Relaxed point defects in Ag2HgSnSeS3 (P1)

Each is one defect in a periodic cell, named by the atoms that it adds and removes. Nearby atoms may have rearranged, and its site needn't be the most stable one. Unless it was free, the lattice is the bulk crystal's, which may come from another functional.

One Se vacancy (Ag16Hg8S24Se7Sn8), relaxed in r2SCAN+rVV10:
63
Lattice="12.0757 -0.0017 0.048 0.0468 -5.813 11.3657 -5.9429 -23.1742 22.7463" pbc="T T T"
S 1.618 -1.404 1.391
S 7.589 -1.419 1.464
S 1.344 -4.446 4.411
S 10.569 -4.517 6.938
S 4.685 -4.368 7.027
S 1.278 -7.14 7.096
Ag 3.165 -5.964 8.238
Ag 9.264 -5.997 8.516
Hg 0.005 -8.75 8.669
Hg 6.165 -8.617 8.68
S 4.507 -7.186 10.04
Se 7.683 -10.204 10.097
S 10.554 -7.328 10.207
Sn 3.108 -8.632 11.412
Ag 5.998 -11.691 11.581
Sn 9.112 -8.717 11.599
Ag -0.054 -11.569 11.665
S 4.501 -10.029 12.829
S 7.801 -12.968 12.89
S 1.516 -13.124 12.952
S -1.618 -10.115 13.014
Ag 0.236 -8.785 14.085
Ag 6.343 -8.899 14.189
Hg 3.033 -11.523 14.306
Hg 9.466 -12.064 14.736
Ag -0.491 -13.937 14.776
S 1.28 -15.717 15.68
Se 4.684 -13.093 15.66
S 7.718 -10.335 15.698
S 7.678 -15.832 15.771
Ag -2.603 -14.093 16.772
Sn -0.152 -11.87 16.814
Sn 0.029 -17.267 17.073
Sn 6.174 -17.219 17.106
Sn 6.181 -11.605 17.07
Ag 2.963 -14.452 17.236
S -1.467 -15.822 18.338
S 7.638 -13.028 18.396
S -4.635 -18.718 18.493
S 1.501 -18.599 18.465
S 4.699 -15.857 18.47
Ag -2.832 -17.455 19.702
Ag 3.354 -17.471 19.825
Hg 0.107 -20.206 19.95
S -1.453 -18.76 21.383
Se 1.705 -16.042 21.421
S 4.569 -18.938 21.459
Sn -2.867 -20.17 22.773
Ag 6.079 -23.082 22.896
Sn 3.033 -20.218 22.857
Ag -0.049 -23.082 22.971
S 4.494 -21.604 24.207
S -1.398 -21.379 24.327
Ag 6.327 -20.404 25.412
Hg -2.827 -23.137 25.632
Hg 2.996 -22.992 25.767
Se 4.739 -24.523 27.031
Se -1.299 -24.728 27.073
Ag 3.042 -25.997 28.496
Ag -3.073 -26.123 28.589
Hg 6.048 -26.29 31.243
Se -4.217 -27.555 32.692
Se 1.718 -27.583 32.734
